Relaxed structures from a DFT study of S on W's site in free-standing monolayer WS2 (2H) under 2% biaxial compression

They can include metastable forms and reference structures, such as a clean host or a free molecule. Learned potentials proposed many of the starting structures, and made any amorphous part.

A slab (S73W35, charge -1, net moment 1 μB), relaxed in r2SCAN+rVV10:
108
Lattice="18.6395 0 0 -9.3197 16.1423 0 0 0 19" pbc="T T F"
S 3.105 1.792 7.917
S 6.217 1.795 7.915
S 9.322 1.794 7.915
S 12.425 1.792 7.915
S 15.53 1.778 7.925
S -0.026 1.857 7.907
S -1.554 4.513 7.902
S 1.56 4.515 7.908
S 4.663 4.486 7.916
S 7.77 4.486 7.915
S 10.876 4.485 7.915
S 13.982 4.484 7.917
S -3.108 7.18 7.914
S 0 7.186 7.914
S 3.108 7.183 7.914
S 6.215 7.175 7.915
S 9.322 7.176 7.915
S 12.427 7.174 7.915
S -4.655 9.86 7.913
S -1.552 9.865 7.912
S 1.55 9.865 7.912
S 4.653 9.863 7.912
S 7.764 9.863 7.915
S 10.875 9.866 7.916
S -6.188 12.539 7.901
S -3.097 12.549 7.913
S 3.095 12.548 7.911
S 6.195 12.542 7.915
S -0.001 12.551 7.912
S 9.305 12.559 7.924
S -7.726 15.192 7.908
S -4.63 15.236 7.907
S -1.545 15.242 7.913
S 1.549 15.24 7.912
S 4.64 15.236 7.915
S 7.727 15.223 7.926
W 6.227 -0.001 9.499
S 0.613 0.354 9.501
W 4.666 2.693 9.5
W 7.77 2.691 9.499
W 10.874 2.691 9.499
W 13.978 2.686 9.5
W 17.047 2.743 9.501
W 1.55 2.754 9.501
W -3.103 5.393 9.5
W 0.004 5.397 9.5
W 3.113 5.393 9.5
W 6.216 5.382 9.5
W 9.323 5.382 9.499
W 12.429 5.382 9.5
W -4.658 8.072 9.499
W -1.555 8.077 9.5
W 1.553 8.077 9.5
W 4.66 8.073 9.499
W 7.768 8.071 9.499
W 10.876 8.072 9.499
W -6.201 10.758 9.499
W -3.103 10.757 9.499
W -0.002 10.76 9.499
W 3.099 10.758 9.499
W 6.201 10.752 9.499
W 9.316 10.761 9.499
W -4.644 13.447 9.499
W -1.548 13.448 9.499
W 1.547 13.447 9.499
W 4.641 13.441 9.499
W 10.898 13.391 9.5
W 7.742 13.456 9.499
W -6.16 16.107 9.5
W 0.002 16.14 9.499
W 3.092 16.136 9.499
W 6.204 16.117 9.499
S 3.105 1.792 11.084
S 6.217 1.795 11.084
S 9.322 1.794 11.084
S 12.424 1.792 11.084
S 15.529 1.778 11.075
S -0.025 1.857 11.094
S -1.555 4.514 11.099
S 1.56 4.515 11.093
S 4.664 4.486 11.084
S 7.77 4.486 11.084
S 10.876 4.485 11.083
S 13.981 4.484 11.083
S -3.108 7.18 11.086
S 0 7.186 11.086
S 3.109 7.183 11.086
S 6.215 7.176 11.084
S 9.322 7.176 11.083
S 12.427 7.175 11.084
S -4.655 9.86 11.086
S -1.552 9.865 11.087
S 1.55 9.866 11.087
S 4.653 9.863 11.086
S 7.764 9.863 11.084
S 10.875 9.866 11.082
S -6.188 12.539 11.098
S -3.096 12.548 11.085
S 3.095 12.548 11.087
S 6.195 12.542 11.083
S -0.001 12.551 11.086
S 9.305 12.558 11.075
S -7.725 15.192 11.092
S -4.629 15.235 11.092
S -1.545 15.242 11.085
S 1.548 15.24 11.086
S 4.64 15.235 11.083
S 7.728 15.222 11.072

A slab (S73W35, charge -1, net moment 1 μB), relaxed in HSE06:
108
Lattice="18.5744 0 0 -9.2872 16.0859 0 0 0 19" pbc="T T F"
S -0.021 1.842 7.917
S 3.094 1.787 7.919
S 6.195 1.789 7.92
S 9.289 1.788 7.92
S 12.381 1.785 7.92
S 15.475 1.772 7.929
S -1.549 4.495 7.907
S 1.555 4.498 7.912
S 4.647 4.47 7.92
S 7.743 4.47 7.92
S 10.838 4.469 7.92
S 13.933 4.468 7.922
S 12.384 7.149 7.92
S -3.097 7.155 7.919
S 0 7.16 7.919
S 3.097 7.158 7.918
S 6.193 7.15 7.92
S 9.29 7.15 7.92
S -4.64 9.827 7.919
S -1.547 9.831 7.918
S 1.544 9.831 7.918
S 4.637 9.828 7.917
S 7.736 9.828 7.92
S 10.837 9.831 7.922
S -6.169 12.497 7.907
S -3.087 12.506 7.919
S -0.001 12.508 7.918
S 3.085 12.505 7.917
S 6.174 12.498 7.921
S 9.272 12.514 7.928
S -7.705 15.147 7.919
S -4.615 15.183 7.912
S -1.54 15.19 7.919
S 1.543 15.187 7.918
S 4.623 15.183 7.921
S 7.702 15.171 7.935
W 6.205 -0.001 9.5
S 0.605 0.349 9.501
W 1.547 2.74 9.499
W 4.649 2.684 9.499
W 7.742 2.682 9.5
W 10.835 2.682 9.5
W 13.929 2.677 9.5
W 16.989 2.729 9.5
W -3.092 5.374 9.5
W 0.004 5.377 9.5
W 3.102 5.374 9.5
W 6.194 5.363 9.5
W 9.29 5.363 9.5
W 12.385 5.363 9.5
W -4.642 8.044 9.5
W -1.55 8.048 9.5
W 1.547 8.049 9.5
W 4.643 8.045 9.5
W 7.74 8.042 9.5
W 10.837 8.044 9.5
W -6.18 10.721 9.5
W -3.092 10.72 9.5
W -0.002 10.723 9.5
W 3.089 10.72 9.5
W 6.179 10.714 9.5
W 9.283 10.723 9.5
W 10.856 13.348 9.5
W -4.629 13.401 9.5
W -1.543 13.402 9.5
W 1.541 13.4 9.5
W 4.625 13.394 9.5
W 7.716 13.406 9.5
W -6.141 16.056 9.5
W 0.001 16.084 9.5
W 3.081 16.08 9.5
W 6.181 16.062 9.5
S -0.021 1.841 11.082
S 3.095 1.787 11.08
S 6.195 1.79 11.079
S 9.289 1.788 11.079
S 12.38 1.786 11.08
S 15.475 1.771 11.071
S -1.548 4.495 11.093
S 1.555 4.498 11.087
S 4.647 4.47 11.079
S 7.743 4.47 11.079
S 10.838 4.469 11.079
S 13.933 4.468 11.078
S 12.384 7.149 11.08
S -3.097 7.155 11.082
S 0 7.16 11.081
S 3.098 7.157 11.081
S 6.193 7.15 11.079
S 9.289 7.15 11.079
S -4.64 9.827 11.082
S -1.547 9.831 11.082
S 1.545 9.831 11.082
S 4.637 9.828 11.082
S 7.736 9.828 11.08
S 10.836 9.831 11.078
S -6.17 12.498 11.093
S -3.087 12.506 11.081
S -0.001 12.508 11.082
S 3.085 12.505 11.083
S 6.174 12.498 11.079
S 9.271 12.514 11.072
S -7.705 15.148 11.081
S -4.615 15.184 11.087
S -1.54 15.19 11.081
S 1.543 15.188 11.082
S 4.624 15.183 11.08
S 7.703 15.171 11.064

A slab (S73W35, charge -2), relaxed in r2SCAN+rVV10:
108
Lattice="18.6395 0 0 -9.3197 16.1423 0 0 0 19" pbc="T T F"
S -0.034 1.839 7.905
S 3.094 1.786 7.919
S 6.211 1.792 7.917
S 9.32 1.792 7.916
S 12.427 1.792 7.916
S 15.528 1.777 7.925
S -1.554 4.511 7.89
S 1.554 4.508 7.908
S 4.658 4.482 7.917
S 7.768 4.484 7.916
S 10.876 4.484 7.917
S 13.984 4.485 7.916
S -3.106 7.179 7.915
S -0.001 7.183 7.914
S 3.107 7.181 7.915
S 6.213 7.175 7.916
S 9.322 7.176 7.917
S 12.429 7.175 7.915
S -4.655 9.862 7.915
S -1.552 9.865 7.912
S 1.551 9.866 7.913
S 4.657 9.866 7.914
S 7.766 9.865 7.916
S 10.877 9.867 7.916
S -6.19 12.54 7.89
S -3.099 12.549 7.914
S 3.097 12.549 7.909
S 0 12.552 7.913
S 6.206 12.556 7.92
S 9.304 12.558 7.925
S -7.744 15.192 7.905
S -4.638 15.233 7.908
S -1.547 15.241 7.915
S 1.554 15.241 7.914
S 4.657 15.238 7.92
S 7.728 15.222 7.892
S 0.586 0.337 9.502
W 1.536 2.745 9.5
W 4.659 2.689 9.5
W 7.766 2.689 9.5
W 10.873 2.69 9.5
W 13.98 2.689 9.5
W 17.046 2.752 9.5
W -3.095 5.39 9.5
W -0.004 5.392 9.5
W 3.107 5.39 9.5
W 6.212 5.38 9.5
W 9.322 5.381 9.5
W 12.43 5.383 9.5
W -4.657 8.072 9.5
W -1.554 8.077 9.5
W 1.551 8.077 9.5
W 4.659 8.074 9.5
W 7.766 8.07 9.5
W 10.877 8.073 9.5
W -6.199 10.767 9.5
W -3.101 10.757 9.5
W -0.001 10.76 9.5
W 3.1 10.759 9.5
W 6.203 10.759 9.5
W 9.32 10.762 9.5
W -4.651 13.442 9.5
W -1.549 13.446 9.5
W 1.549 13.446 9.5
W 4.643 13.442 9.5
W 10.907 13.384 9.5
W 7.76 13.458 9.5
W -6.174 16.099 9.5
W -3.098 16.137 9.5
W 0.003 16.139 9.5
W 3.101 16.134 9.5
W 6.216 16.132 9.5
S -0.034 1.838 11.094
S 3.094 1.786 11.081
S 6.211 1.792 11.083
S 9.32 1.792 11.083
S 12.427 1.792 11.083
S 15.528 1.777 11.074
S -1.554 4.511 11.11
S 1.554 4.508 11.091
S 4.658 4.482 11.083
S 7.768 4.484 11.083
S 10.876 4.484 11.083
S 13.984 4.485 11.084
S -3.106 7.179 11.085
S -0.001 7.183 11.085
S 3.107 7.181 11.085
S 6.213 7.175 11.083
S 9.322 7.176 11.083
S 12.429 7.175 11.085
S -4.655 9.862 11.085
S -1.551 9.865 11.087
S 1.551 9.866 11.086
S 4.657 9.866 11.086
S 7.766 9.865 11.083
S 10.877 9.867 11.084
S -6.19 12.541 11.11
S -3.099 12.549 11.085
S 3.097 12.549 11.09
S 0 12.552 11.086
S 6.206 12.555 11.08
S 9.304 12.558 11.074
S -7.745 15.193 11.095
S -4.638 15.233 11.091
S -1.547 15.241 11.085
S 1.554 15.241 11.086
S 4.657 15.238 11.08
S 7.728 15.222 11.108

A slab (S73W35, charge -2), relaxed in r2SCAN+rVV10:
108
Lattice="18.6395 0 0 -9.3197 16.1423 0 0 0 19" pbc="T T F"
S -7.512 15.098 7.661
S 6.201 1.787 7.923
S 9.318 1.793 7.925
S 12.43 1.792 7.927
S 15.545 1.786 7.936
S -1.553 4.49 7.928
S 1.55 4.522 7.912
S 4.649 4.47 7.928
S 7.762 4.482 7.924
S 10.873 4.483 7.924
S 13.982 4.481 7.927
S -3.103 7.172 7.92
S -0.002 7.185 7.92
S 3.106 7.182 7.92
S 6.213 7.174 7.923
S 9.319 7.178 7.924
S 12.426 7.175 7.925
S -4.645 9.852 7.921
S -1.545 9.861 7.92
S 1.553 9.864 7.918
S 4.653 9.86 7.92
S 7.773 9.88 7.928
S 10.872 9.877 7.923
S -6.173 12.525 7.932
S -3.079 12.538 7.915
S 0.007 12.549 7.92
S 6.178 12.538 7.911
S 3.096 12.55 7.919
S -4.615 15.225 7.932
S -1.535 15.238 7.921
S 1.556 15.243 7.92
S 4.654 15.241 7.928
S 0.009 1.816 7.963
S 3.046 1.765 7.956
S 9.314 12.621 7.956
S 7.751 15.226 7.963
W 15.522 0.002 9.518
W 4.642 2.67 9.508
W 7.759 2.687 9.507
W 10.873 2.69 9.508
W 13.985 2.687 9.513
W 17.078 2.698 9.519
W 1.503 2.757 9.505
W -3.103 5.391 9.51
W 0.003 5.403 9.509
W 3.103 5.396 9.507
W 6.208 5.377 9.506
W 9.318 5.381 9.506
W 12.426 5.381 9.508
W -4.652 8.066 9.508
W -1.553 8.074 9.508
W 1.552 8.078 9.507
W 4.658 8.072 9.506
W 7.767 8.077 9.506
W 10.872 8.078 9.507
W -6.195 10.735 9.511
W -3.091 10.753 9.509
W 0.004 10.758 9.507
W 3.099 10.758 9.507
W 6.198 10.756 9.507
W 9.328 10.786 9.508
W -4.613 13.425 9.508
W -1.538 13.442 9.509
W 1.55 13.449 9.508
W 4.642 13.438 9.509
W -7.679 13.484 9.509
W 7.683 13.461 9.504
W -6.198 16.05 9.509
W -3.075 16.139 9.511
W 0.008 16.137 9.508
W 3.099 16.133 9.509
S -8.667 15.764 9.664
S 0.004 1.84 11.084
S 3.05 1.771 11.061
S 6.203 1.791 11.094
S 9.318 1.794 11.09
S 12.425 1.791 11.092
S 15.537 1.79 11.099
S -1.554 4.5 11.097
S 1.552 4.523 11.105
S 4.651 4.472 11.085
S 7.762 4.483 11.089
S 10.872 4.484 11.091
S 13.98 4.485 11.092
S -3.103 7.174 11.097
S -0.001 7.187 11.096
S 3.107 7.182 11.093
S 6.214 7.174 11.089
S 9.318 7.178 11.089
S 12.425 7.175 11.09
S -4.643 9.85 11.096
S -1.544 9.86 11.095
S 1.553 9.864 11.095
S 4.653 9.86 11.093
S 7.772 9.878 11.085
S 10.87 9.875 11.094
S -6.167 12.518 11.09
S -3.076 12.537 11.104
S 0.008 12.548 11.095
S 3.095 12.548 11.096
S 6.178 12.536 11.105
S 9.311 12.615 11.061
S -4.605 15.223 11.089
S -1.532 15.238 11.096
S 1.555 15.242 11.096
S 4.645 15.237 11.096
S 7.728 15.218 11.083
S -7.536 15.112 11.339

A slab (S73W35, charge -2), relaxed in HSE06:
108
Lattice="18.5744 0 0 -9.2872 16.0859 0 0 0 19" pbc="T T F"
S -0.029 1.819 7.914
S 3.083 1.78 7.92
S 6.189 1.786 7.919
S 9.288 1.786 7.92
S 12.383 1.785 7.92
S 15.471 1.771 7.928
S -1.548 4.49 7.897
S 1.549 4.489 7.913
S 4.642 4.466 7.919
S 7.74 4.468 7.919
S 10.838 4.468 7.92
S 13.935 4.47 7.92
S 6.191 7.15 7.919
S -3.095 7.153 7.919
S -0.001 7.157 7.918
S 3.096 7.156 7.918
S 9.289 7.151 7.92
S 12.386 7.15 7.919
S -4.64 9.828 7.919
S -1.546 9.831 7.917
S 1.546 9.831 7.917
S 4.641 9.832 7.918
S 7.738 9.83 7.92
S 10.839 9.832 7.92
S -6.172 12.5 7.897
S -3.089 12.506 7.918
S 0 12.509 7.917
S 3.088 12.506 7.914
S 6.187 12.513 7.925
S 9.27 12.512 7.928
S -7.726 15.15 7.914
S -4.625 15.181 7.912
S -1.542 15.189 7.918
S 1.549 15.188 7.918
S 4.644 15.186 7.925
S 7.706 15.172 7.897
S 0.574 0.329 9.502
W 1.534 2.729 9.498
W 4.642 2.68 9.498
W 7.739 2.68 9.498
W 10.834 2.68 9.499
W 13.93 2.68 9.499
W 16.986 2.734 9.499
W -3.085 5.37 9.499
W -0.001 5.372 9.499
W 3.097 5.37 9.498
W 6.191 5.361 9.498
W 9.289 5.362 9.498
W 12.387 5.364 9.499
W -4.641 8.044 9.499
W -1.549 8.048 9.499
W 1.546 8.047 9.499
W 4.643 8.045 9.499
W 7.739 8.041 9.499
W 10.839 8.044 9.499
W -6.178 10.729 9.499
W -3.091 10.72 9.499
W -0.001 10.723 9.499
W 3.09 10.722 9.499
W 6.182 10.722 9.499
W 9.287 10.722 9.499
W 10.861 13.342 9.499
W -4.636 13.398 9.499
W -1.544 13.401 9.499
W 1.544 13.4 9.499
W 4.629 13.396 9.5
W 7.737 13.409 9.5
W -6.156 16.049 9.498
W -3.088 16.082 9.498
W 0.002 16.083 9.499
W 3.09 16.078 9.499
W 6.195 16.08 9.5
S -0.029 1.819 11.083
S 3.084 1.78 11.076
S 6.189 1.786 11.076
S 9.287 1.786 11.077
S 12.382 1.786 11.078
S 15.471 1.771 11.071
S -1.547 4.49 11.101
S 1.549 4.489 11.084
S 4.642 4.466 11.076
S 7.74 4.468 11.077
S 10.838 4.468 11.077
S 13.935 4.47 11.078
S 6.191 7.149 11.077
S -3.095 7.153 11.079
S -0.001 7.157 11.079
S 3.096 7.155 11.079
S 9.289 7.151 11.077
S 12.386 7.15 11.079
S -4.639 9.828 11.079
S -1.546 9.831 11.081
S 1.546 9.831 11.08
S 4.641 9.832 11.08
S 7.738 9.829 11.078
S 10.839 9.832 11.078
S -6.172 12.5 11.101
S -3.09 12.506 11.079
S 0 12.508 11.08
S 3.087 12.506 11.084
S 6.187 12.513 11.074
S 9.27 12.511 11.07
S -7.727 15.15 11.083
S -4.625 15.182 11.084
S -1.542 15.189 11.079
S 1.548 15.188 11.08
S 4.643 15.186 11.074
S 7.706 15.172 11.103

A slab (S73W35, charge -2), relaxed in HSE06:
108
Lattice="18.5744 0 0 -9.2872 16.0859 0 0 0 19" pbc="T T F"
S -7.482 15.043 7.677
S 6.177 1.781 7.925
S 9.284 1.788 7.925
S 12.385 1.787 7.928
S 15.488 1.782 7.938
S -1.549 4.47 7.931
S 1.542 4.507 7.914
S 4.631 4.454 7.929
S 7.733 4.467 7.924
S 10.833 4.469 7.923
S 13.931 4.467 7.928
S -3.094 7.147 7.921
S 6.19 7.15 7.923
S -0.004 7.16 7.92
S 3.094 7.157 7.92
S 9.285 7.155 7.924
S 12.38 7.152 7.925
S -4.631 9.82 7.923
S -1.542 9.827 7.92
S 1.546 9.831 7.918
S 4.636 9.828 7.92
S 7.745 9.848 7.929
S 10.833 9.846 7.925
S -6.155 12.486 7.937
S -3.07 12.496 7.917
S 0.006 12.507 7.92
S 3.085 12.509 7.92
S 6.155 12.497 7.914
S -4.603 15.173 7.937
S -1.533 15.186 7.923
S 1.551 15.191 7.921
S 4.642 15.192 7.931
S 0.011 1.803 7.973
S 3.032 1.761 7.96
S 9.278 12.58 7.96
S 7.731 15.175 7.973
W 6.221 -0.002 9.509
W 15.468 0.01 9.519
W 1.496 2.748 9.502
W 4.624 2.662 9.506
W 7.73 2.679 9.503
W 10.832 2.683 9.503
W 13.932 2.68 9.51
W 17.013 2.685 9.519
W -3.094 5.372 9.506
W 0.001 5.385 9.506
W 3.091 5.378 9.503
W 6.185 5.359 9.501
W 9.284 5.364 9.501
W 12.38 5.364 9.503
W -4.637 8.038 9.504
W -1.549 8.047 9.503
W 4.64 8.045 9.501
W 7.738 8.05 9.501
W 1.545 8.051 9.502
W 10.832 8.052 9.503
W -6.176 10.699 9.509
W -3.082 10.716 9.505
W 0.003 10.722 9.502
W 3.087 10.722 9.502
W 6.175 10.72 9.503
W 9.293 10.75 9.506
W -7.655 13.436 9.511
W -4.598 13.378 9.508
W -1.534 13.396 9.505
W 1.544 13.404 9.503
W 4.625 13.392 9.506
W 7.655 13.416 9.502
W -6.176 15.998 9.511
W 0.007 16.083 9.504
W 3.088 16.079 9.506
S -8.643 15.714 9.712
S 0.004 1.834 11.078
S 3.037 1.771 11.057
S 6.18 1.787 11.086
S 9.283 1.789 11.081
S 12.378 1.787 11.084
S 15.476 1.789 11.097
S -1.551 4.484 11.088
S 1.545 4.511 11.097
S 4.634 4.459 11.077
S 7.734 4.469 11.079
S 10.831 4.47 11.081
S 13.929 4.473 11.084
S -3.093 7.15 11.087
S 6.19 7.15 11.079
S -0.002 7.163 11.087
S 3.095 7.159 11.083
S 9.284 7.154 11.079
S 12.379 7.152 11.081
S -4.627 9.815 11.087
S -1.539 9.827 11.086
S 1.547 9.831 11.085
S 4.635 9.826 11.083
S 7.743 9.843 11.077
S 10.83 9.84 11.086
S -6.144 12.473 11.085
S -3.064 12.493 11.096
S 0.008 12.505 11.086
S 3.082 12.506 11.087
S 6.153 12.492 11.097
S 9.272 12.57 11.057
S -4.587 15.17 11.085
S -1.527 15.186 11.087
S 1.549 15.19 11.087
S 4.629 15.187 11.088
S 7.701 15.165 11.078
S -7.51 15.06 11.323

A slab (S73W35, charge +2), relaxed in rev-vdW-DF2:
108
Lattice="18.6587 0 0 -9.3293 16.1589 0 0 0 19" pbc="T T F"
S 3.128 1.806 7.889
S 6.234 1.803 7.899
S 9.333 1.8 7.897
S 12.439 1.797 7.898
S 15.57 1.772 7.921
S -0.03 1.881 7.899
S -1.553 4.537 7.882
S 1.571 4.516 7.897
S 4.679 4.497 7.899
S 7.784 4.494 7.897
S 10.888 4.49 7.9
S 13.993 4.485 7.902
S -3.114 7.186 7.9
S 0.002 7.195 7.899
S 3.116 7.189 7.896
S 6.226 7.182 7.897
S 9.333 7.183 7.901
S 12.44 7.182 7.895
S -4.663 9.869 7.9
S -1.555 9.875 7.896
S 1.549 9.872 7.896
S 4.654 9.864 7.899
S 7.775 9.873 7.898
S 10.881 9.875 7.902
S -6.177 12.545 7.882
S 6.172 12.53 7.887
S -3.097 12.563 7.899
S -0.006 12.564 7.896
S 3.09 12.556 7.897
S 9.319 12.597 7.921
S -7.716 15.192 7.901
S 4.608 15.238 7.887
S 7.689 15.211 7.925
S -4.633 15.261 7.896
S -1.546 15.262 7.896
S 1.541 15.257 7.899
W 3.169 0.004 9.501
W 6.239 0.005 9.5
W 9.328 0.005 9.499
W 12.418 0.001 9.499
S 0.594 0.341 9.502
W 1.588 2.742 9.5
W 4.683 2.703 9.5
W 7.784 2.701 9.5
W 10.886 2.693 9.499
W 13.998 2.684 9.499
W -1.575 2.778 9.5
W -3.11 5.391 9.5
W 0.006 5.401 9.5
W 3.124 5.4 9.5
W 6.232 5.39 9.5
W 9.335 5.389 9.5
W 12.442 5.391 9.499
W -1.557 8.085 9.5
W 1.559 8.082 9.5
W 4.669 8.074 9.5
W 7.775 8.08 9.5
W 10.89 8.079 9.5
W 13.99 8.077 9.5
W -6.216 10.77 9.5
W -3.106 10.767 9.5
W -0.003 10.77 9.5
W 3.097 10.763 9.5
W 6.211 10.753 9.5
W 9.323 10.78 9.5
W -7.712 13.404 9.5
W 4.638 13.45 9.499
W 7.687 13.448 9.5
W -4.649 13.464 9.5
W -1.55 13.468 9.5
W 1.541 13.459 9.499
W 6.162 16.091 9.499
S 3.128 1.806 11.111
S 6.234 1.803 11.101
S 9.333 1.8 11.102
S 12.439 1.797 11.101
S 15.57 1.772 11.078
S -0.031 1.881 11.102
S -1.553 4.537 11.118
S 1.571 4.516 11.104
S 4.679 4.497 11.101
S 7.784 4.494 11.102
S 10.888 4.49 11.099
S 13.993 4.485 11.097
S -3.114 7.186 11.099
S 0.002 7.195 11.101
S 3.116 7.189 11.104
S 6.226 7.182 11.102
S 9.333 7.183 11.099
S 12.44 7.182 11.104
S -4.663 9.869 11.099
S -1.555 9.875 11.104
S 1.549 9.872 11.103
S 4.654 9.864 11.1
S 7.775 9.873 11.101
S 10.881 9.875 11.097
S -6.177 12.545 11.118
S 6.171 12.529 11.112
S -3.097 12.563 11.101
S -0.005 12.564 11.103
S 3.09 12.556 11.102
S 9.319 12.596 11.079
S -7.717 15.192 11.1
S 4.609 15.238 11.111
S 7.689 15.21 11.074
S -4.632 15.261 11.104
S -1.545 15.262 11.103
S 1.541 15.257 11.1

A slab (S73W35, charge +1, net moment 1 μB), relaxed in rev-vdW-DF2:
108
Lattice="18.6587 0 0 -9.3293 16.1589 0 0 0 19" pbc="T T F"
S 3.123 1.803 7.894
S 6.232 1.802 7.9
S 9.333 1.799 7.9
S 12.437 1.795 7.899
S 15.56 1.78 7.917
S -0.026 1.881 7.898
S -1.556 4.532 7.889
S 1.569 4.52 7.896
S 4.676 4.496 7.901
S 7.782 4.493 7.899
S 10.887 4.49 7.901
S 13.993 4.487 7.903
S -3.113 7.188 7.901
S 0.002 7.194 7.901
S 3.114 7.19 7.899
S 6.225 7.183 7.9
S 9.333 7.182 7.901
S 12.44 7.181 7.899
S -4.661 9.868 7.9
S -1.555 9.874 7.898
S 1.55 9.873 7.898
S 4.655 9.866 7.898
S 7.773 9.872 7.899
S 10.883 9.874 7.902
S -6.184 12.546 7.887
S 6.182 12.537 7.893
S -3.098 12.562 7.899
S -0.003 12.564 7.898
S 3.092 12.557 7.898
S 9.322 12.582 7.915
S -7.715 15.196 7.899
S 4.619 15.243 7.893
S 7.712 15.224 7.934
S -4.631 15.257 7.894
S -1.546 15.261 7.897
S 1.543 15.256 7.898
W 6.238 0.004 9.499
W 9.329 0.002 9.499
S 0.606 0.348 9.501
W 4.68 2.702 9.5
W 7.783 2.699 9.5
W 10.887 2.694 9.5
W 13.994 2.686 9.5
W -1.582 2.763 9.501
W 1.579 2.751 9.501
W -3.112 5.396 9.501
W 0.006 5.403 9.501
W 3.123 5.401 9.501
W 6.229 5.39 9.5
W 9.334 5.388 9.5
W 12.441 5.388 9.5
W -1.557 8.084 9.501
W 1.558 8.084 9.501
W 4.667 8.078 9.5
W 7.777 8.08 9.5
W 10.888 8.079 9.5
W 13.992 8.078 9.5
W -6.212 10.766 9.5
W -3.107 10.768 9.5
W -0.003 10.77 9.5
W 3.1 10.765 9.5
W 6.208 10.755 9.499
W 9.324 10.774 9.499
W -7.729 13.405 9.499
W -4.648 13.463 9.499
W -1.55 13.466 9.5
W 1.544 13.46 9.499
W 4.639 13.451 9.499
W 7.712 13.457 9.498
W 6.182 16.105 9.498
W -6.157 16.151 9.5
W 3.089 16.157 9.499
S 3.123 1.803 11.107
S 6.232 1.801 11.099
S 9.334 1.798 11.1
S 12.437 1.794 11.1
S 15.56 1.779 11.082
S -0.026 1.88 11.103
S -1.556 4.531 11.113
S 1.569 4.52 11.106
S 4.677 4.496 11.1
S 7.782 4.492 11.101
S 10.887 4.49 11.099
S 13.993 4.486 11.098
S -3.114 7.188 11.101
S 0.002 7.195 11.101
S 3.115 7.19 11.103
S 6.225 7.183 11.1
S 9.333 7.183 11.099
S 12.439 7.181 11.101
S -4.661 9.869 11.1
S -1.555 9.875 11.102
S 1.55 9.874 11.102
S 4.655 9.867 11.101
S 7.773 9.872 11.1
S 10.882 9.874 11.097
S -6.184 12.546 11.112
S 6.183 12.538 11.105
S -3.098 12.563 11.1
S -0.003 12.564 11.101
S 3.093 12.558 11.101
S 9.321 12.582 11.082
S -7.715 15.196 11.1
S 4.62 15.243 11.105
S 7.714 15.225 11.061
S -4.63 15.257 11.105
S -1.546 15.261 11.101
S 1.543 15.256 11.101

A slab (S73W35), relaxed in rev-vdW-DF2:
108
Lattice="18.6587 0 0 -9.3293 16.1589 0 0 0 19" pbc="T T F"
S 3.113 1.798 7.902
S 6.227 1.8 7.901
S 9.333 1.797 7.901
S 12.436 1.794 7.9
S 15.548 1.787 7.909
S -0.024 1.883 7.898
S -1.557 4.524 7.896
S 1.566 4.528 7.892
S 4.672 4.494 7.901
S 7.78 4.491 7.901
S 10.887 4.49 7.9
S 13.994 4.489 7.903
S -3.112 7.19 7.899
S 0.001 7.197 7.9
S 3.114 7.193 7.899
S 6.223 7.183 7.901
S 9.332 7.182 7.9
S 12.44 7.181 7.9
S -4.659 9.869 7.898
S -1.554 9.876 7.899
S 1.552 9.877 7.898
S 4.657 9.871 7.897
S 7.771 9.871 7.899
S 10.885 9.873 7.902
S -6.191 12.548 7.895
S 6.195 12.547 7.898
S -3.098 12.562 7.899
S 0 12.565 7.898
S 3.098 12.561 7.897
S 9.321 12.568 7.907
S -7.713 15.197 7.9
S 7.744 15.243 7.944
S -4.626 15.252 7.891
S -1.544 15.26 7.899
S 1.548 15.257 7.897
S 4.634 15.25 7.898
W 6.238 0.001 9.5
W 9.332 0 9.499
S 0.629 0.362 9.503
W 4.675 2.7 9.5
W 7.78 2.696 9.499
W 10.886 2.695 9.499
W 13.992 2.688 9.499
W 17.063 2.743 9.5
W 1.562 2.766 9.5
W -3.112 5.402 9.5
W 0.007 5.407 9.5
W 3.12 5.403 9.5
W 6.225 5.389 9.5
W 9.333 5.388 9.499
W 12.44 5.387 9.499
W -4.665 8.08 9.499
W -1.557 8.086 9.5
W 1.556 8.088 9.5
W 4.666 8.082 9.499
W 7.777 8.079 9.499
W 10.886 8.078 9.499
W -6.207 10.763 9.499
W -3.106 10.768 9.499
W -0.002 10.772 9.499
W 3.103 10.769 9.499
W 6.207 10.758 9.498
W 9.323 10.771 9.499
W 10.905 13.404 9.499
W -4.644 13.463 9.5
W -1.548 13.464 9.499
W 1.549 13.462 9.499
W 4.644 13.454 9.498
W 7.742 13.469 9.497
W -6.153 16.129 9.5
W 6.206 16.126 9.498
W 3.091 16.156 9.499
S 7.747 15.244 11.047
S 3.114 1.799 11.098
S 6.227 1.8 11.098
S 9.333 1.797 11.098
S 12.435 1.794 11.099
S 15.547 1.786 11.09
S -0.023 1.883 11.104
S -1.558 4.525 11.105
S 1.566 4.528 11.109
S 4.672 4.494 11.098
S 7.78 4.491 11.098
S 10.887 4.49 11.098
S 13.994 4.489 11.096
S -3.112 7.19 11.101
S 0.001 7.197 11.1
S 3.114 7.193 11.1
S 6.223 7.184 11.098
S 9.332 7.182 11.098
S 12.439 7.181 11.098
S -4.66 9.869 11.1
S -1.554 9.877 11.1
S 1.552 9.878 11.1
S 4.657 9.872 11.101
S 7.771 9.871 11.098
S 10.885 9.873 11.095
S -6.191 12.548 11.105
S 6.196 12.547 11.098
S -3.097 12.562 11.1
S 0 12.565 11.1
S 3.098 12.562 11.1
S 9.32 12.568 11.09
S -7.713 15.197 11.102
S -4.626 15.252 11.108
S -1.544 15.26 11.1
S 1.548 15.256 11.101
S 4.635 15.25 11.098
